Relaxed surfaces of In4GeS3 (I4/mmm)

Miller indices refer to the conventional cell with roughly a = 5.7 Å, c = 11.3 Å. A slab's termination, or an adsorbate's site, needn't be the most stable one. Unless it was free, the lattice is the bulk crystal's, which may come from another functional.

A (001) slab with C added as an adsorbate (CGe2In8S6), relaxed in RPBE with the first 8 atoms held:
17
Lattice="5.7564 0 0 0 5.7564 0 0 0 22.9412" pbc="T T F"
S 2.878 0 5.79
S 0 2.878 5.79
In 0 0 5.946
In 2.878 2.878 5.988
S 0 0 8.797
In 2.878 0 8.797
In 0 2.878 8.797
Ge 2.878 2.878 8.797
In 2.897 2.86 11.585
S 0.036 2.958 11.74
S 2.798 5.72 11.74
In 0.07 5.686 12.027
S 2.994 2.762 14.178
C 5.462 0.295 14.319
In 0.036 2.512 14.446
In 3.245 5.72 14.446
Ge 0.802 4.955 15.462

A (001) slab with H added as an adsorbate (Ge2HIn8S6), relaxed in RPBE with the first 8 atoms held:
17
Lattice="5.7564 0 0 0 5.7564 0 0 0 22.9412" pbc="T T F"
S 2.878 0 5.79
S 0 2.878 5.79
In 0 0 5.946
In 2.878 2.878 5.988
S 0 0 8.797
In 2.878 0 8.797
In 0 2.878 8.797
Ge 2.878 2.878 8.797
In 0.002 5.755 11.611
In 2.883 2.873 11.653
S 2.879 0.003 11.826
S 5.754 2.877 11.826
S 2.884 2.873 14.225
In 0.01 2.874 14.593
In 2.883 5.747 14.593
Ge 0.003 5.753 15.174
H 0.002 5.754 16.756

A (001) slab with H added as an adsorbate (Ge2HIn8S6), relaxed in RPBE with the first 8 atoms held:
17
Lattice="5.7564 0 0 0 5.7564 0 0 0 22.9412" pbc="T T F"
S 2.878 0 5.79
S 0 2.878 5.79
In 0 0 5.946
In 2.878 2.878 5.988
S 0 0 8.797
In 2.878 0 8.797
In 0 2.878 8.797
Ge 2.878 2.878 8.797
In 0.004 5.749 11.552
In 2.886 2.861 11.665
S 2.88 0.006 11.825
S 0.002 2.884 11.825
H 5.746 0.025 13.668
S 2.88 2.876 14.272
In 0.003 2.891 14.689
In 2.878 5.743 14.69
Ge 5.755 0.014 15.327

A (001) slab with OH added as an adsorbate (Ge2HIn8OS6), relaxed in RPBE with the first 8 atoms held:
18
Lattice="5.7564 0 0 0 5.7564 0 0 0 22.9412" pbc="T T F"
S 2.878 0 5.79
S 0 2.878 5.79
In 0 0 5.946
In 2.878 2.878 5.988
S 0 0 8.797
In 2.878 0 8.797
In 0 2.878 8.797
Ge 2.878 2.878 8.797
In 0.004 0.002 11.603
In 2.87 2.866 11.652
S 2.885 0.008 11.813
S 0.017 2.882 11.86
S 2.889 2.881 14.217
In 5.724 2.875 14.602
In 2.884 5.719 14.588
Ge 0.012 5.747 15.299
O 0.005 5.582 17.147
H 0.04 0.693 17.583

A (001) slab with OH added as an adsorbate (Ge2HIn8OS6), relaxed in RPBE with the first 8 atoms held:
18
Lattice="5.7564 0 0 0 5.7564 0 0 0 22.9412" pbc="T T F"
S 2.878 0 5.79
S 0 2.878 5.79
In 0 0 5.946
In 2.878 2.878 5.988
S 0 0 8.797
In 2.878 0 8.797
In 0 2.878 8.797
Ge 2.878 2.878 8.797
In 2.838 2.883 11.64
In 0.007 0.069 11.67
S 2.905 5.735 11.721
S 0.014 2.887 11.883
S 2.875 2.791 14.296
In 2.971 0.011 14.397
In 5.49 3.023 14.643
Ge 0.126 5.672 14.627
O 5.718 1.28 16.148
H 0.847 1.374 16.55
